Relaxed surfaces of Si6Zr6Se2Te4CsI (Cmcm)

Miller indices refer to the conventional cell with roughly a = 5.2 Å, b = 71.9 Å, c = 5.2 Å. A slab's termination, or an adsorbate's site, needn't be the most stable one. Unless it was free, the lattice is the bulk crystal's, which may come from another functional.

A (010) slab (2 Cs, 2 I, 4 Se, 12 Si, 8 Te and 12 Zr atoms), relaxed in r2SCAN+rVV10 with the first 28 atoms held:
40
Lattice="5.1685 0 0 0 5.1685 0 0 0 48.9977" pbc="T T F"
Zr 3.876 0 13.841
Zr 1.292 2.584 13.841
Te 1.292 0 15.19
Te 3.876 2.584 15.191
Se 3.876 0 17.726
Se 1.292 2.584 17.726
Zr 1.292 0 18.745
Zr 3.876 2.584 18.745
Si 0 1.292 20.896
Si 2.584 1.292 20.896
Si 0 3.876 20.896
Si 2.584 3.876 20.896
Zr 3.876 0 23.048
Zr 1.292 2.584 23.048
Se 1.292 0 24.066
Se 3.876 2.584 24.066
Te 3.876 0 26.603
Te 1.292 2.584 26.602
Zr 1.292 0 27.952
Zr 3.876 2.584 27.952
Si 0 1.292 30.081
Si 2.584 1.292 30.081
Si 0 3.876 30.081
Si 2.584 3.876 30.081
Zr 3.876 0 32.214
Zr 1.292 2.584 32.215
Te 1.292 0 33.603
Te 3.876 2.584 33.603
Te 3.876 0 8.174
Te 1.292 2.584 8.174
Zr 1.292 0 9.575
Zr 3.876 2.584 9.576
Si 0 1.292 11.709
Si 2.584 1.292 11.709
Si 0 3.877 11.709
Si 2.584 3.877 11.709
Cs 1.292 2.584 36.864
I 3.876 0 37.008
I 1.292 2.584 40.688
Cs 3.876 0 40.812

A (150) slab (6 Cs, 6 I, 12 Se, 36 Si, 24 Te and 36 Zr atoms), relaxed in r2SCAN+rVV10:
120
Lattice="5.1685 0 0 0 38.118 0 0 0 30.8884" pbc="T T F"
Te 3.876 32.915 8.247
I 3.876 18.354 8.514
Te 3.876 25.955 8.645
Se 1.292 3.088 8.682
Zr 1.292 31.897 8.745
Zr 3.876 2.318 8.975
Si 0.01 29.484 9.076
Si 2.575 29.484 9.076
Te 3.876 13.428 9.343
Zr 1.292 27.071 9.359
Si 0.009 38.063 9.357
Si 2.575 38.063 9.357
Se 1.292 34.795 9.531
Te 3.876 6.524 9.621
Zr 1.292 12.404 9.803
Cs 3.876 21.717 9.758
Zr 3.876 35.653 9.958
Si 2.594 10.036 10.088
Si 5.159 10.036 10.088
Zr 1.292 7.641 10.359
Cs 1.292 17.023 10.759
Zr 3.876 30.983 10.983
Te 1.292 24.751 11.134
Zr 1.292 1.709 11.162
Si 0.018 28.489 11.368
Si 2.566 28.489 11.368
Se 3.876 2.797 11.481
Te 1.292 32.088 11.501
Zr 3.876 26.011 11.67
Si 2.591 37.416 11.75
Si 5.161 37.416 11.75
Zr 3.876 11.61 11.959
Te 1.292 5.376 12.147
Se 3.876 34.014 12.065
I 1.292 20.65 12.245
Si 0.026 9.138 12.378
Si 2.559 9.138 12.378
Zr 1.292 34.995 12.393
Te 1.292 13.011 12.506
Zr 3.876 6.67 12.659
Zr 1.292 29.889 13.424
I 3.876 16.008 13.47
Zr 3.876 1.015 13.599
Te 3.876 23.734 13.553
Si 2.593 27.447 13.754
Si 5.16 27.447 13.754
Se 1.292 2.028 13.854
Te 3.876 31.099 13.889
Zr 1.292 24.989 14.11
Si 2.596 36.711 14.213
Si 5.156 36.711 14.213
Zr 1.292 10.626 14.396
Te 3.876 4.484 14.574
Se 1.292 33.334 14.6
Si 2.596 8.156 14.744
Si 5.157 8.156 14.744
Cs 3.876 19.566 14.791
Te 3.876 11.931 14.899
Zr 3.876 34.284 14.864
Zr 1.292 5.709 15.091
Zr 3.876 28.905 15.797
Zr 1.292 0.329 16.025
Te 1.292 22.683 15.989
Cs 1.292 15.048 16.097
Si 0.011 26.458 16.145
Si 2.573 26.458 16.145
Se 3.876 1.28 16.288
Te 1.292 30.13 16.314
Zr 3.876 23.988 16.492
Si 0.012 36.021 16.676
Si 2.572 36.021 16.676
Zr 3.876 9.625 16.779
Te 1.292 3.515 17
Se 3.876 32.586 17.035
Si 0.009 7.167 17.135
Si 2.575 7.167 17.135
Te 1.292 10.88 17.335
Zr 1.292 33.599 17.29
I 1.292 18.606 17.418
Zr 3.876 4.725 17.464
Zr 1.292 27.944 18.229
Te 3.876 21.603 18.382
Si 2.61 25.476 18.511
Si 5.143 25.476 18.511
Zr 3.876 37.737 18.496
I 3.876 13.964 18.643
Te 3.876 29.238 18.742
Se 1.292 0.6 18.823
Zr 1.292 23.004 18.929
Si 0.007 35.316 19.138
Si 2.577 35.316 19.138
Zr 1.292 8.602 19.219
Te 3.876 2.526 19.388
Se 1.292 31.817 19.408
Si 2.602 6.125 19.521
Si 5.15 6.125 19.521
Zr 3.876 32.905 19.727
Te 3.876 9.863 19.754
Zr 1.292 3.631 19.905
Cs 3.876 17.591 20.129
Zr 3.876 26.973 20.529
Si 0.01 24.578 20.801
Si 2.574 24.578 20.801
Zr 1.292 37.079 20.931
Cs 1.292 12.897 21.131
Zr 3.876 22.21 21.086
Te 1.292 28.09 21.268
Se 3.876 37.937 21.358
Zr 3.876 7.543 21.53
Te 1.292 21.186 21.545
Si 2.594 34.669 21.532
Si 5.159 34.669 21.532
Si 2.594 5.13 21.812
Si 5.159 5.13 21.812
Zr 1.292 32.296 21.914
Zr 3.876 2.717 22.144
Te 1.292 8.659 22.243
Se 3.876 31.526 22.206
I 1.292 16.26 22.375
Te 1.292 1.699 22.642

A (021) slab (6 Cs, 6 I, 12 Se, 36 Si, 24 Te and 36 Zr atoms), relaxed in r2SCAN+rVV10:
120
Lattice="5.1685 0 0 -2.5843 36.2317 0 0 0 31.7271" pbc="T T F"
Te 0.03 5.787 7.98
Te -0.034 23.884 8.082
Zr 2.614 6.833 8.545
Si 1.494 35.42 8.646
Zr 2.55 24.771 8.817
Se 2.621 2.261 8.853
Cs 2.567 19.543 8.974
I 2.603 15.906 9.314
Zr 0.038 1.608 9.382
Si 1.32 9.028 9.469
Si 3.905 9.029 9.467
Si -1.31 26.986 9.674
Si 1.236 26.985 9.675
Se 2.54 33.198 9.66
Te 0.028 12.465 9.981
Te -0.049 30.498 10.006
Zr -0.046 33.757 10.12
Zr 2.612 11.278 10.371
Zr 2.542 29.227 10.535
Zr 0.028 7.053 10.879
Te 2.612 5.604 11.042
Si -1.288 36.061 10.976
Si 1.269 36.06 10.956
Zr -0.036 25.002 11.114
Te 2.55 23.494 11.276
Se 0.025 3.2 11.486
I -0.018 20.121 11.514
Zr 2.613 2.177 11.723
Si 1.337 9.337 11.931
Si 3.887 9.336 11.931
Cs 0.018 16.187 11.993
Si -1.351 27.292 12.12
Si 1.28 27.291 12.121
Zr 2.556 34.156 12.52
Te 2.613 13.016 12.697
Se -0.028 33.154 12.679
Te 2.55 30.905 12.849
Zr 0.028 11.653 12.858
Zr -0.035 29.596 13.041
Si 1.296 0.284 13.38
Si 3.881 0.291 13.424
Zr 2.61 7.404 13.487
Te 0.024 6.089 13.633
Zr 2.552 25.355 13.705
Te -0.032 23.951 13.861
Se 2.595 3.657 14.033
Zr 0.009 2.642 14.218
Cs 2.567 20.612 14.299
Si 1.315 9.699 14.482
Si 3.91 9.699 14.481
I 2.602 16.833 14.719
Si -1.314 27.656 14.671
Si 1.251 27.657 14.671
Zr -0.004 34.621 15.015
Se 2.575 33.609 15.191
Te 0.03 13.363 15.263
Zr 2.614 11.987 15.475
Te -0.025 31.208 15.484
Zr 2.557 29.934 15.666
Si 1.288 0.737 15.867
Si 3.88 0.738 15.86
Zr 0.028 7.772 16.061
Te 2.61 6.498 16.243
Zr -0.03 25.719 16.252
Se 0.009 4.097 16.536
Te 2.555 24.343 16.464
Zr 2.588 3.085 16.712
I -0.018 20.873 17.008
Si 1.333 10.049 17.056
Si 3.898 10.051 17.057
Si -1.326 28.007 17.246
Si 1.269 28.007 17.246
Cs 0.017 17.094 17.428
Zr 2.575 35.064 17.509
Se -0.011 34.049 17.694
Te 2.616 13.755 17.866
Zr 0.033 12.351 18.022
Te 2.56 31.617 18.094
Zr -0.026 30.303 18.24
Si 1.288 1.183 18.303
Si 3.872 1.19 18.347
Zr 2.619 8.11 18.686
Te 0.034 6.802 18.878
Zr 2.556 26.053 18.869
Se 2.612 4.552 19.048
Te -0.028 24.69 19.03
Zr 0.029 3.551 19.207
Si 1.304 10.416 19.606
Si 3.935 10.414 19.607
Cs 2.567 21.519 19.734
Si -1.303 28.37 19.796
Si 1.247 28.37 19.796
Zr -0.028 35.529 20.004
I 2.603 17.586 20.213
Se 2.559 34.506 20.241
Te 0.034 14.213 20.451
Zr 2.62 12.705 20.613
Te -0.028 32.102 20.685
Si 1.316 1.647 20.772
Si 3.872 1.645 20.751
Zr 2.556 30.653 20.848
Zr 0.042 8.479 21.192
Zr -0.028 26.428 21.356
Zr 2.631 3.949 21.608
Te 2.633 7.208 21.721
Te 2.557 25.241 21.746
Se 0.045 4.508 22.067
Si 1.348 10.721 22.052
Si 3.894 10.72 22.053
Si -1.321 28.677 22.26
Si 1.264 28.678 22.258
Zr 2.546 36.098 22.345
I -0.019 21.8 22.413
Cs 0.017 18.163 22.753
Zr 0.034 12.935 22.91
Se -0.037 35.446 22.874
Si 1.09 2.286 23.081
Zr -0.03 30.874 23.182
Te 2.619 13.822 23.645
Te 2.554 31.919 23.747

A (191) slab (8 Cs, 8 I, 16 Se, 48 Si, 32 Te and 48 Zr atoms), relaxed in r2SCAN+rVV10 with the first 64 atoms held:
160
Lattice="7.3094 0 0 1.8274 39.4525 0 0 0 29.4427" pbc="T T F"
Cs 0.914 17.164 12.235
I 4.568 17.316 12.304
Te 2.741 13.454 12.544
Te 6.396 13.454 12.544
Zr 4.568 26.499 12.495
Zr 8.223 26.499 12.495
Zr 2.741 31.135 12.611
Zr 6.396 31.135 12.611
Si 2.741 9.491 12.737
Si 6.396 9.491 12.737
Zr 4.568 36.354 12.994
Zr 8.223 36.354 12.994
Zr 0.914 1.575 13.127
Zr 4.568 1.575 13.127
Si 2.741 28.438 13.384
Si 6.396 28.438 13.384
Zr 2.741 6.794 13.51
Zr 6.396 6.794 13.51
Zr 0.914 11.43 13.626
Zr 4.568 11.43 13.626
Te 2.741 24.475 13.577
Te 6.396 24.475 13.577
I 8.223 20.613 13.816
Cs 4.568 20.765 13.886
Si 2.741 38.31 13.891
Si 6.396 38.31 13.891
Se 2.741 34.667 14.23
Se 6.396 34.667 14.23
Si 0.914 8.73 14.398
Si 4.568 8.73 14.398
Te 0.914 4.806 14.608
Te 4.568 4.806 14.609
Te 4.568 31.599 14.834
Te 8.223 31.6 14.834
Si 4.568 27.676 15.045
Si 8.223 27.676 15.045
Se 2.741 1.739 15.212
Se 6.396 1.739 15.212
Cs 4.568 15.641 15.557
I 0.914 15.792 15.626
Si 4.568 37.548 15.552
Si 8.223 37.548 15.552
Zr 4.568 24.975 15.817
Zr 8.223 24.975 15.817
Te 2.741 11.931 15.866
Te 6.396 11.931 15.866
Zr 2.741 29.611 15.933
Zr 6.396 29.611 15.933
Si 2.741 7.968 16.059
Si 6.396 7.968 16.059
Zr 4.568 34.831 16.316
Zr 8.223 34.831 16.316
Zr 0.914 0.051 16.449
Zr 4.568 0.051 16.449
Si 2.741 26.914 16.706
Si 6.396 26.914 16.706
Zr 2.741 5.271 16.832
Zr 6.396 5.271 16.832
Zr 0.914 9.907 16.948
Zr 4.568 9.907 16.948
Te 2.741 22.951 16.899
Te 6.396 22.951 16.899
I 4.568 19.09 17.138
Cs 0.914 19.241 17.208
Te 4.568 34.921 8.002
Te 8.223 34.922 8.004
Se 2.741 4.318 8.468
Se 6.396 4.319 8.469
Si 4.568 30.83 8.518
Si 8.223 30.839 8.517
Te 2.735 14.59 8.789
Te 6.404 14.592 8.791
Cs 4.57 18.459 8.756
I 0.915 18.932 8.849
Si 2.741 0.709 8.961
Si 6.396 0.709 8.961
Zr 2.742 32.959 9.249
Zr 6.395 32.959 9.249
Zr 4.568 28.268 9.289
Zr 8.223 28.28 9.284
Si 2.743 10.852 9.533
Si 6.395 10.852 9.532
Zr 0.914 2.909 9.716
Zr 4.568 2.908 9.716
Zr 4.568 37.636 9.828
Zr 8.223 37.636 9.828
Si 2.741 30.168 10.03
Si 6.396 30.167 10.03
Te 2.734 26.16 10.092
Te 6.403 26.16 10.092
Zr 2.742 8.333 10.303
Zr 6.395 8.334 10.303
Zr 0.914 12.938 10.259
Zr 4.568 12.944 10.265
Cs 8.223 22.254 10.411
I 4.569 22.397 10.398
Si 0.914 0.218 10.537
Si 4.568 0.218 10.537
Se 2.741 36.017 10.95
Se 6.396 36.017 10.95
Si 0.914 10.258 11.076
Si 4.569 10.261 11.076
Te 0.914 6.302 11.174
Te 4.569 6.302 11.175
Te 4.568 33.124 11.485
Te 8.223 33.125 11.485
Se 2.741 3.166 11.836
Se 6.396 3.166 11.836
Si 4.568 29.227 11.782
Si 8.223 29.23 11.782
Si 4.568 39.013 12.277
Si 8.223 39.013 12.276
Si 2.741 36.845 17.166
Si 6.396 36.845 17.166
Se 2.741 33.239 17.607
Se 6.396 33.24 17.607
Si 0.914 7.176 17.66
Si 4.568 7.178 17.661
Te 0.914 3.281 17.958
Te 4.568 3.281 17.958
Te 4.568 30.104 18.268
Te 8.223 30.103 18.269
Si 4.568 26.144 18.367
Si 8.223 26.148 18.367
Se 2.741 0.389 18.493
Se 6.396 0.389 18.493
Si 4.569 36.188 18.906
Si 8.223 36.188 18.906
I 4.568 14.009 19.045
Cs 0.913 14.152 19.032
Zr 2.741 28.072 19.14
Zr 6.395 28.072 19.14
Zr 4.568 23.462 19.177
Zr 8.223 23.468 19.183
Si 2.741 6.238 19.413
Si 6.396 6.238 19.413
Te 2.734 10.246 19.351
Te 6.403 10.246 19.351
Zr 2.741 38.222 19.615
Zr 6.396 38.222 19.615
Zr 4.568 33.497 19.726
Zr 8.223 33.497 19.726
Si 2.742 25.554 19.91
Si 6.394 25.554 19.91
Zr 2.742 3.447 20.194
Zr 6.395 3.447 20.194
Zr 0.914 8.126 20.159
Zr 4.568 8.137 20.154
Si 2.741 35.697 20.481
Si 6.396 35.697 20.482
I 0.912 17.474 20.594
Cs 4.567 17.946 20.686
Te 2.733 21.814 20.652
Te 6.401 21.816 20.653
Si 0.914 5.566 20.926
Si 4.568 5.576 20.925
Se 2.741 32.087 20.974
Se 6.396 32.087 20.974
Te 0.914 1.483 21.439
Te 4.568 1.484 21.441

A (130) slab (6 Cs, 6 I, 12 Se, 36 Si, 24 Te and 36 Zr atoms), relaxed in r2SCAN+rVV10:
120
Lattice="5.1685 0 0 0 36.6896 0 0 0 32.8912" pbc="T T F"
Te 3.876 25.337 8.589
Si 2.593 28.885 8.602
Si 5.159 28.885 8.602
Se 3.876 3.347 9.126
Zr 1.292 26.562 9.126
Te 1.292 7.598 9.449
I 3.876 17.856 9.382
Zr 1.292 2.594 9.524
Te 1.292 31.884 9.993
Si 2.603 0.32 10.229
Si 5.15 0.32 10.229
Cs 3.876 21.345 10.246
Zr 3.876 30.688 10.193
Zr 3.876 8.288 10.381
Se 3.876 33.807 10.821
Te 3.876 13.25 10.902
Si 2.586 28.26 10.944
Si 5.167 28.26 10.944
Te 1.292 24.518 11.22
Zr 1.292 34.716 11.166
Zr 1.292 12.226 11.421
Zr 3.876 25.851 11.569
Zr 3.876 2.306 11.768
Cs 1.292 16.874 11.796
Se 1.292 3.47 11.928
Si 2.585 9.954 12.059
Si 5.167 9.954 12.059
Te 3.876 6.202 12.23
Si 0.005 0.004 12.677
Si 2.579 0.004 12.677
Zr 1.292 7.583 12.679
Zr 1.292 30.036 12.652
I 1.292 20.603 12.854
Te 3.876 31.212 13.009
Si 0.006 27.585 13.422
Si 2.578 27.585 13.422
Se 1.292 33.341 13.457
Zr 3.876 34.35 13.603
Te 3.876 23.846 13.738
Zr 3.876 11.728 13.766
Te 1.292 13.141 14.047
Zr 1.292 25.184 14.107
Zr 1.292 1.957 14.274
Se 3.876 3.027 14.389
Si 0.003 9.331 14.49
Si 2.581 9.331 14.49
I 3.876 16.218 14.624
Te 1.292 5.635 14.823
Zr 3.876 6.953 15.173
Zr 3.876 29.297 15.216
Si 0.005 36.319 15.188
Si 2.579 36.319 15.188
Cs 3.876 19.924 15.517
Te 1.292 30.561 15.537
Si 0.001 26.916 15.903
Si 2.583 26.916 15.903
Se 3.876 32.999 15.996
Zr 1.292 34 16.145
Zr 1.292 11.072 16.276
Te 1.292 23.162 16.282
Te 3.876 12.436 16.609
Zr 3.876 24.526 16.615
Zr 3.876 1.597 16.746
Se 1.292 2.598 16.896
Si 2.585 8.681 16.988
Si 5.168 8.681 16.988
Te 3.876 5.037 17.355
Cs 1.292 15.673 17.375
Zr 1.292 6.3 17.676
Zr 1.292 28.644 17.719
Si 2.589 35.968 17.703
Si 5.164 35.968 17.703
Te 3.876 29.962 18.068
I 1.292 19.38 18.267
Si 2.588 26.266 18.401
Si 5.165 26.266 18.401
Se 1.292 32.571 18.502
Zr 3.876 33.64 18.618
Zr 3.876 10.413 18.784
Te 3.876 22.457 18.844
Zr 1.292 23.869 19.125
Te 1.292 11.751 19.153
Zr 1.292 1.247 19.288
Se 3.876 2.257 19.434
Si 2.59 8.013 19.469
Si 5.162 8.013 19.469
Te 1.292 4.385 19.883
I 3.876 14.995 20.037
Zr 3.876 5.562 20.239
Zr 3.876 28.015 20.213
Si 2.589 35.593 20.214
Si 5.164 35.593 20.214
Te 1.292 29.396 20.661
Si 0.001 25.643 20.832
Si 2.583 25.643 20.832
Se 3.876 32.128 20.963
Cs 3.876 18.724 21.095
Zr 1.292 33.291 21.123
Zr 1.292 9.746 21.323
Zr 3.876 23.372 21.47
Zr 3.876 0.882 21.726
Te 3.876 11.079 21.671
Si 0.002 7.337 21.947
Si 2.582 7.337 21.947
Te 1.292 22.348 21.989
Se 1.292 1.79 22.07
Zr 1.292 27.31 22.511
Cs 1.292 14.253 22.646
Zr 1.292 4.909 22.698
Si 0.019 35.278 22.662
Si 2.565 35.278 22.662
Te 3.876 3.713 22.898
Te 3.876 28 23.443
Zr 3.876 33.004 23.367
I 1.292 17.742 23.509
Zr 3.876 9.036 23.765
Se 1.292 32.25 23.765
Si 0.009 6.712 24.289
Si 2.575 6.712 24.289
Te 1.292 10.26 24.302

A (150) slab (6 Cs, 6 I, 12 Se, 36 Si, 24 Te and 36 Zr atoms), relaxed in r2SCAN+rVV10:
120
Lattice="5.1685 0 0 0 38.118 0 0 0 30.8884" pbc="T T F"
Te 1.292 37.326 8.237
Cs 1.292 22.618 8.631
Te 1.292 30.435 8.603
Se 3.876 7.498 8.703
Zr 3.876 36.301 8.722
Zr 1.292 6.732 8.995
Si 2.592 33.89 9.044
Si 5.161 33.89 9.044
Te 1.292 17.753 9.287
Zr 3.876 31.462 9.33
Si 2.593 4.356 9.364
Si 5.159 4.356 9.364
Se 3.876 1.085 9.52
Te 1.292 10.901 9.647
I 1.292 26.05 9.711
Zr 3.876 16.774 9.839
Zr 1.292 1.941 9.953
Si 0.012 14.406 10.119
Si 2.573 14.406 10.119
Zr 3.876 12.007 10.396
I 3.876 21.381 10.88
Zr 1.292 35.386 10.952
Te 3.876 29.145 11.101
Zr 3.876 6.111 11.18
Si 2.6 32.891 11.335
Si 5.153 32.891 11.335
Se 1.292 7.196 11.503
Te 3.876 36.492 11.478
Zr 1.292 30.404 11.616
Si 0.007 3.696 11.754
Si 2.577 3.696 11.754
Zr 1.292 15.952 12.002
Se 1.292 0.295 12.053
Te 3.876 9.745 12.18
Cs 3.876 25.128 12.264
Zr 3.876 1.274 12.384
Si 2.613 13.498 12.409
Si 5.14 13.498 12.409
Te 3.876 17.376 12.554
Zr 1.292 11.035 12.693
Zr 3.876 34.289 13.391
Cs 1.292 20.34 13.522
Te 1.292 28.132 13.516
Zr 1.292 5.405 13.612
Si 0.009 31.846 13.719
Si 2.575 31.846 13.719
Se 3.876 6.413 13.874
Te 1.292 35.496 13.858
Zr 3.876 29.394 14.069
Si 0.012 2.98 14.214
Si 2.572 2.98 14.214
Zr 3.876 14.981 14.433
Te 1.292 8.849 14.607
Se 3.876 37.721 14.584
I 1.292 23.866 14.738
Si 0.013 12.516 14.779
Si 2.572 12.516 14.779
Zr 1.292 0.551 14.852
Te 1.292 16.286 14.936
Zr 3.876 10.071 15.125
Zr 1.292 33.303 15.763
Zr 3.876 4.706 16.037
Te 3.876 27.088 15.952
Si 2.597 30.858 16.109
Si 5.156 30.858 16.109
I 3.876 19.508 16.15
Se 1.292 5.653 16.304
Te 3.876 34.525 16.282
Zr 1.292 28.393 16.456
Si 2.596 2.276 16.675
Si 5.157 2.276 16.675
Zr 1.292 13.98 16.82
Te 3.876 7.878 17.031
Se 1.292 36.961 17.014
Si 2.594 11.528 17.17
Si 5.159 11.528 17.17
Zr 3.876 37.97 17.277
Te 3.876 15.242 17.373
Cs 3.876 23.034 17.366
Zr 1.292 9.085 17.497
Zr 3.876 32.34 18.196
Te 1.292 25.998 18.334
Zr 1.292 3.982 18.504
Si 0.028 29.876 18.479
Si 2.556 29.876 18.479
Cs 1.292 18.246 18.625
Te 1.292 33.629 18.709
Se 3.876 4.961 18.835
Zr 3.876 27.422 18.886
Si 2.592 1.56 19.134
Si 5.161 1.56 19.134
Zr 3.876 12.97 19.273
Te 1.292 6.882 19.411
Se 3.876 36.178 19.385
Si 0.016 10.483 19.554
Si 2.568 10.483 19.554
Zr 1.292 37.264 19.709
Te 1.292 14.229 19.788
Zr 3.876 7.989 19.937
I 1.292 21.993 20.008
Zr 1.292 31.367 20.493
Si 2.596 28.968 20.769
Si 5.157 28.968 20.769
Zr 3.876 3.315 20.936
Zr 1.292 26.6 21.05
I 3.876 17.325 21.177
Te 3.876 32.474 21.241
Se 1.292 4.171 21.369
Si 0.009 0.9 21.524
Si 2.575 0.9 21.524
Zr 1.292 11.912 21.558
Te 3.876 25.622 21.602
Si 0.007 9.484 21.845
Si 2.577 9.484 21.845
Zr 3.876 36.643 21.894
Zr 1.292 7.074 22.167
Se 1.292 35.876 22.186
Te 3.876 12.939 22.285
Cs 3.876 20.756 22.258
Te 3.876 6.049 22.651

A (061) slab (6 Cs, 6 I, 12 Se, 36 Si, 24 Te and 36 Zr atoms), relaxed in r2SCAN+rVV10 with the first 59 atoms held:
120
Lattice="5.1685 0 0 -2.5843 39.0698 0 0 0 31.7601" pbc="T T F"
Cs 2.584 20.84 12.576
Zr 0 6.989 12.934
Te 2.584 13.201 13.063
Zr 0 26.117 13.11
Si 1.292 9.456 13.275
Si 3.876 9.456 13.275
Te 2.584 32.294 13.255
Si -1.292 28.588 13.449
Si 1.292 28.588 13.449
Te 2.584 5.751 13.469
Zr 0 11.927 13.614
Te 2.584 24.843 13.661
Zr 0 31.055 13.79
I 2.584 17.357 14.082
Zr 0 36.582 14.216
Si 1.292 0 14.548
Si 3.876 0 14.548
Se 0 3.422 14.476
Se 2.584 35.647 14.62
Zr 2.584 2.488 14.88
I 0 21.712 15.014
Zr 2.584 8.014 15.306
Te 0 14.227 15.435
Zr 2.584 27.143 15.482
Si 1.292 10.482 15.647
Si 3.876 10.482 15.647
Te 0 33.319 15.627
Te 0 6.776 15.842
Si -1.292 29.614 15.821
Si 1.292 29.614 15.821
Zr 2.584 12.952 15.987
Te 0 25.868 16.033
Zr 2.584 32.081 16.162
Cs 0 18.23 16.52
Zr 2.584 37.608 16.588
Se 2.584 4.448 16.848
Si 1.292 1.026 16.92
Si 3.876 1.026 16.92
Se 0 36.673 16.992
Zr 0 3.513 17.252
Cs 2.584 22.891 17.32
Zr 0 9.04 17.678
Te 2.584 15.253 17.807
Zr 0 28.169 17.854
Si 1.292 11.507 18.019
Si 3.876 11.507 18.019
Te 2.584 34.345 17.999
Te 2.584 7.802 18.214
Si -1.292 30.639 18.193
Si 1.292 30.639 18.193
Zr 0 13.978 18.358
Te 2.584 26.894 18.405
Zr 0 33.107 18.534
I 2.584 19.409 18.826
Zr 0 38.633 18.96
Se 0 5.474 19.22
Si 1.292 2.051 19.292
Si 3.876 2.051 19.292
Se 2.584 37.699 19.364
Te 2.584 3.827 8.169
Te 2.584 10.844 8.166
Zr 0 4.985 8.41
Si 1.282 7.375 8.646
Si 3.886 7.375 8.646
Zr 0 9.795 8.893
Se 2.584 33.942 9.584
Se 0 1.308 9.725
Zr 0 34.636 9.834
Si -1.291 37.091 9.909
Si 1.291 37.091 9.909
Zr 2.584 0.495 10.249
I 0 19.583 10.231
Te 0 24.247 10.546
Zr 2.584 5.884 10.568
Te 0 12.146 10.644
Te 0 31.179 10.639
Si 1.28 8.394 10.916
Si 3.889 8.394 10.916
Zr 2.584 25.308 10.92
Te 0 4.608 11.157
Zr 2.584 10.882 11.179
Si -1.274 27.67 11.171
Si 1.274 27.67 11.171
Zr 2.584 30.081 11.437
Cs 0 16.279 11.608
Zr 2.584 35.58 11.918
Se 2.584 2.437 12.094
Si -1.279 38.062 12.199
Si 1.279 38.062 12.199
Se 0 34.566 12.384
Zr 0 1.501 12.501
Zr 2.584 4.51 19.59
I 0 23.948 19.882
Zr 2.584 10.022 20.029
Si 1.274 12.435 20.296
Si 3.895 12.435 20.296
Zr 2.584 29.217 20.279
Te 0 35.496 20.304
Zr 2.584 14.799 20.553
Si -1.282 31.707 20.554
Si 1.282 31.707 20.554
Te 0 8.934 20.824
Te 0 27.974 20.831
Zr 2.584 34.221 20.896
Te 0 15.833 20.974
Zr 0 0.522 21.232
Cs 0 20.374 21.511
Si 1.296 2.978 21.603
Si 3.873 2.978 21.603
Zr 0 5.414 21.744
Se 0 38.775 21.745
Se 2.584 6.109 21.969
Cs 2.584 25.067 22.334
Zr 0 30.311 22.58
Si -1.281 32.733 22.822
Si 1.281 32.733 22.822
Zr 0 35.127 23.051
Te 2.584 29.223 23.309
Te 2.584 36.287 23.292
I 2.584 21.79 23.739

A (170) slab (6 Cs, 6 I, 12 Se, 36 Si, 24 Te and 36 Zr atoms), relaxed in r2SCAN+rVV10:
120
Lattice="5.1685 0 0 0 40.1655 0 0 0 29.6984" pbc="T T F"
I 3.876 25.06 7.929
Te 3.876 13.473 8.228
Te 3.876 20.313 8.455
Zr 1.292 19.252 8.829
Te 3.876 32.449 8.767
Se 3.876 3.35 8.872
Si 2.59 16.873 8.932
Si 5.163 16.873 8.932
Te 3.876 39.385 8.947
Zr 1.292 14.479 9.026
Zr 1.292 38.28 9.223
Se 3.876 9.708 9.345
Si 2.593 6.614 9.421
Si 5.16 6.614 9.421
Si 0.006 35.906 9.405
Si 2.578 35.906 9.405
Zr 1.292 4.166 9.481
Cs 3.876 28.274 9.519
Zr 1.292 9.023 9.559
Zr 1.292 33.505 9.553
Cs 1.292 23.631 10.108
Te 1.292 12.083 10.635
Zr 3.876 18.288 10.911
Se 1.292 1.964 11.005
Si 0.023 15.784 11.149
Si 2.561 15.784 11.149
Zr 3.876 13.297 11.249
Te 1.292 31.117 11.191
Zr 3.876 37.338 11.359
Zr 3.876 2.908 11.55
Si 0.022 5.417 11.591
Si 2.563 5.417 11.591
Zr 3.876 7.897 11.586
Te 1.292 19.637 11.571
Si 0.02 34.842 11.647
Si 2.564 34.842 11.647
Zr 3.876 32.361 11.792
I 1.292 27.038 11.933
Te 1.292 38.618 11.982
Se 1.292 8.806 12.121
I 3.876 22.463 12.747
Te 3.876 10.96 13.01
Se 3.876 0.717 13.156
Zr 1.292 17.108 13.26
Si 2.59 14.61 13.427
Si 5.163 14.61 13.427
Te 3.876 29.987 13.51
Zr 1.292 12.126 13.631
Zr 1.292 1.628 13.74
Si 2.59 4.129 13.768
Si 5.163 4.129 13.768
Zr 1.292 6.629 13.81
Zr 1.292 36.182 13.75
Te 3.876 18.373 13.858
Si 2.591 33.696 13.949
Si 5.162 33.696 13.949
Zr 1.292 31.212 14.154
Se 3.876 7.54 14.303
Te 3.876 37.382 14.273
Cs 3.876 25.834 14.405
Cs 1.292 21.315 15.294
Te 1.292 9.767 15.425
Se 1.292 39.609 15.395
Zr 3.876 15.937 15.544
Si 0.007 13.453 15.75
Si 2.578 13.453 15.75
Te 1.292 28.776 15.841
Zr 3.876 0.354 15.889
Si 0.005 2.855 15.931
Si 2.579 2.855 15.931
Zr 3.876 10.967 15.948
Zr 3.876 5.356 15.959
Zr 3.876 35.023 16.067
Te 1.292 17.162 16.188
Si 0.006 32.539 16.272
Si 2.579 32.539 16.272
Zr 3.876 30.041 16.439
Se 1.292 6.266 16.543
Te 1.292 36.189 16.688
I 1.292 24.686 16.951
Se 3.876 38.343 17.577
Te 3.876 8.531 17.717
I 3.876 20.111 17.766
Zr 1.292 14.788 17.906
Si 2.606 1.566 18.107
Si 5.147 1.566 18.107
Zr 1.292 4.076 18.149
Si 2.605 12.307 18.052
Si 5.148 12.307 18.052
Te 3.876 27.512 18.127
Zr 1.292 39.252 18.112
Zr 1.292 9.811 18.339
Zr 1.292 33.852 18.45
Te 3.876 16.032 18.507
Si 2.607 31.365 18.55
Si 5.145 31.365 18.55
Se 3.876 5.019 18.693
Zr 1.292 28.861 18.787
Te 3.876 35.066 19.063
Cs 3.876 23.518 19.59
Zr 3.876 13.644 20.146
Zr 3.876 38.126 20.14
Zr 3.876 2.818 20.217
Cs 1.292 18.875 20.179
Si 0.008 0.369 20.277
Si 2.576 0.369 20.277
Si 2.59 11.243 20.294
Si 5.162 11.243 20.294
Se 1.292 37.441 20.353
Zr 3.876 8.869 20.476
Zr 3.876 32.67 20.672
Se 1.292 3.633 20.826
Te 1.292 7.764 20.751
Si 0.005 30.276 20.766
Si 2.579 30.276 20.766
Te 1.292 14.7 20.931
Zr 3.876 27.897 20.87
Te 1.292 26.836 21.243
Te 1.292 33.676 21.47
I 1.292 22.089 21.77
